Relaxed structures from a DFT study of Te on Cu's site in Cu (Fm-3m)

They can include metastable forms and reference structures, such as a clean host or a free molecule. Learned potentials proposed many of the starting structures, and made any amorphous part.

A periodic cell (Cu215Te), relaxed in r2SCAN:
216
Lattice="0 10.7276 10.7276 10.7276 0 10.7276 10.7276 10.7276 0" pbc="T T T"
Te 0 0 0
Cu 1.866 1.866 0
Cu 3.6 3.6 0
Cu 5.364 5.364 0
Cu 7.128 7.128 0
Cu 8.862 8.862 0
Cu 3.597 1.801 1.801
Cu 1.801 3.597 1.801
Cu 5.37 3.581 1.793
Cu 3.581 5.37 1.793
Cu 7.147 5.358 1.793
Cu 5.358 7.147 1.793
Cu 8.927 7.13 1.801
Cu 7.13 8.927 1.801
Cu 1.866 0 1.866
Cu 0 1.866 1.866
Cu 10.728 8.862 1.866
Cu 8.862 10.728 1.866
Cu 3.6 0 3.6
Cu 1.801 1.801 3.597
Cu 5.37 1.793 3.581
Cu 0 3.6 3.6
Cu 3.584 3.584 3.584
Cu 7.151 3.576 3.576
Cu 1.793 5.37 3.581
Cu 5.364 5.364 3.579
Cu 8.935 5.358 3.581
Cu 7.144 7.144 3.584
Cu 10.728 7.128 3.6
Cu 3.576 7.151 3.576
Cu 5.358 8.935 3.581
Cu 8.927 8.927 3.597
Cu 7.128 10.728 3.6
Cu 10.728 10.728 3.61
Cu 5.364 0 5.364
Cu 3.581 1.793 5.37
Cu 7.147 1.793 5.358
Cu 1.793 3.581 5.37
Cu 5.364 3.579 5.364
Cu 8.935 3.581 5.358
Cu 0 5.364 5.364
Cu 3.579 5.364 5.364
Cu 7.148 5.364 5.364
Cu 10.728 5.364 5.364
Cu 1.793 7.147 5.358
Cu 5.364 7.148 5.364
Cu 8.935 7.147 5.37
Cu 3.581 8.935 5.358
Cu 7.147 8.935 5.37
Cu 10.728 8.934 5.371
Cu 5.364 10.728 5.364
Cu 8.934 10.728 5.371
Cu 12.522 10.728 5.371
Cu 10.728 12.522 5.371
Cu 7.128 0 7.128
Cu 5.358 1.793 7.147
Cu 8.927 1.801 7.13
Cu 7.144 3.584 7.144
Cu 10.728 3.6 7.128
Cu 1.793 5.358 7.147
Cu 5.364 5.364 7.148
Cu 8.935 5.37 7.147
Cu 0 7.128 7.128
Cu 3.584 7.144 7.144
Cu 1.801 8.927 7.13
Cu 5.37 8.935 7.147
Cu 3.6 10.728 7.128
Cu 3.576 3.576 7.151
Cu 7.151 7.151 7.151
Cu 10.728 7.152 7.152
Cu 14.304 7.151 7.151
Cu 8.939 8.939 7.153
Cu 12.516 8.939 7.153
Cu 7.152 10.728 7.152
Cu 10.728 10.728 7.152
Cu 14.303 10.728 7.152
Cu 8.939 12.516 7.153
Cu 12.516 12.516 7.153
Cu 7.151 14.304 7.151
Cu 10.728 14.303 7.152
Cu 8.862 0 8.862
Cu 7.13 1.801 8.927
Cu 10.728 1.866 8.862
Cu 5.358 3.581 8.935
Cu 8.927 3.597 8.927
Cu 3.581 5.358 8.935
Cu 7.147 5.37 8.935
Cu 10.728 5.371 8.934
Cu 1.801 7.13 8.927
Cu 5.37 7.147 8.935
Cu 8.939 7.153 8.939
Cu 12.516 7.153 8.939
Cu 0 8.862 8.862
Cu 3.597 8.927 8.927
Cu 7.153 8.939 8.939
Cu 10.728 8.941 8.941
Cu 14.302 8.939 8.939
Cu 1.866 10.728 8.862
Cu 5.371 10.728 8.934
Cu 8.941 10.728 8.941
Cu 12.515 10.728 8.941
Cu 16.084 10.728 8.934
Cu 7.153 12.516 8.939
Cu 10.728 12.515 8.941
Cu 14.302 12.516 8.939
Cu 8.939 14.302 8.939
Cu 12.516 14.302 8.939
Cu 10.728 16.084 8.934
Cu 8.862 1.866 10.728
Cu 7.128 3.6 10.728
Cu 10.728 3.61 10.728
Cu 5.364 5.364 10.728
Cu 8.934 5.371 10.728
Cu 12.522 5.371 10.728
Cu 3.6 7.128 10.728
Cu 7.152 7.152 10.728
Cu 10.728 7.152 10.728
Cu 14.303 7.152 10.728
Cu 1.866 8.862 10.728
Cu 5.371 8.934 10.728
Cu 8.941 8.941 10.728
Cu 12.515 8.941 10.728
Cu 16.084 8.934 10.728
Cu 3.61 10.728 10.728
Cu 7.152 10.728 10.728
Cu 10.728 10.728 10.728
Cu 14.303 10.728 10.728
Cu 17.845 10.728 10.728
Cu 5.371 12.522 10.728
Cu 8.941 12.515 10.728
Cu 12.515 12.515 10.728
Cu 16.084 12.522 10.728
Cu 7.152 14.303 10.728
Cu 10.728 14.303 10.728
Cu 14.303 14.303 10.728
Cu 8.934 16.084 10.728
Cu 12.522 16.084 10.728
Cu 10.728 17.845 10.728
Cu 10.728 5.371 12.522
Cu 8.939 7.153 12.516
Cu 12.516 7.153 12.516
Cu 7.153 8.939 12.516
Cu 10.728 8.941 12.515
Cu 14.302 8.939 12.516
Cu 5.371 10.728 12.522
Cu 8.941 10.728 12.515
Cu 12.515 10.728 12.515
Cu 16.084 10.728 12.522
Cu 7.153 12.516 12.516
Cu 10.728 12.515 12.515
Cu 14.302 12.516 12.516
Cu 17.858 12.529 12.529
Cu 8.939 14.302 12.516
Cu 12.516 14.302 12.516
Cu 16.085 14.308 12.52
Cu 19.654 14.325 12.529
Cu 10.728 16.084 12.522
Cu 14.308 16.085 12.52
Cu 17.875 16.098 12.52
Cu 12.529 17.858 12.529
Cu 16.098 17.875 12.52
Cu 14.325 19.654 12.529
Cu 7.151 7.151 14.304
Cu 10.728 7.152 14.303
Cu 8.939 8.939 14.302
Cu 12.516 8.939 14.302
Cu 7.152 10.728 14.303
Cu 10.728 10.728 14.303
Cu 14.303 10.728 14.303
Cu 8.939 12.516 14.302
Cu 12.516 12.516 14.302
Cu 16.085 12.52 14.308
Cu 19.654 12.529 14.325
Cu 10.728 14.303 14.303
Cu 14.304 14.304 14.304
Cu 17.871 14.312 14.312
Cu 12.52 16.085 14.308
Cu 16.091 16.091 14.307
Cu 19.662 16.098 14.308
Cu 14.312 17.871 14.312
Cu 12.529 19.654 14.325
Cu 16.098 19.662 14.308
Cu 10.728 8.934 16.084
Cu 8.934 10.728 16.084
Cu 12.522 10.728 16.084
Cu 10.728 12.522 16.084
Cu 14.308 12.52 16.085
Cu 17.875 12.52 16.098
Cu 12.52 14.308 16.085
Cu 16.091 14.307 16.091
Cu 19.662 14.308 16.098
Cu 14.307 16.091 16.091
Cu 17.876 16.091 16.091
Cu 12.52 17.875 16.098
Cu 16.091 17.876 16.091
Cu 19.662 17.875 16.085
Cu 14.308 19.662 16.098
Cu 17.875 19.662 16.085
Cu 10.728 10.728 17.845
Cu 12.529 12.529 17.858
Cu 16.098 12.52 17.875
Cu 14.312 14.312 17.871
Cu 12.52 16.098 17.875
Cu 16.091 16.091 17.876
Cu 19.662 16.085 17.875
Cu 17.871 17.871 17.871
Cu 16.085 19.662 17.875
Cu 19.654 19.654 17.858
Cu 14.325 12.529 19.654
Cu 12.529 14.325 19.654
Cu 16.098 14.308 19.662
Cu 14.308 16.098 19.662
Cu 17.875 16.085 19.662
Cu 16.085 17.875 19.662
Cu 19.654 17.858 19.654
Cu 17.858 19.654 19.654
